Relaxed crystal structures

Ho3VO6 (R-3), relaxed in r2SCAN+U:
{"group": "R-3", "cell": {"a": 9.326, "c": 10.635}, "sites": [["Ho", "18f", 0.0426, 0.2679, 0.2018], ["V", "3a", 0, 0, 0], ["V", "3b", 0, 0, 0.5], ["O", "18f", 0.028, 0.1849, 0.884], ["O", "18f", 0.0276, 0.2048, 0.4026]]}
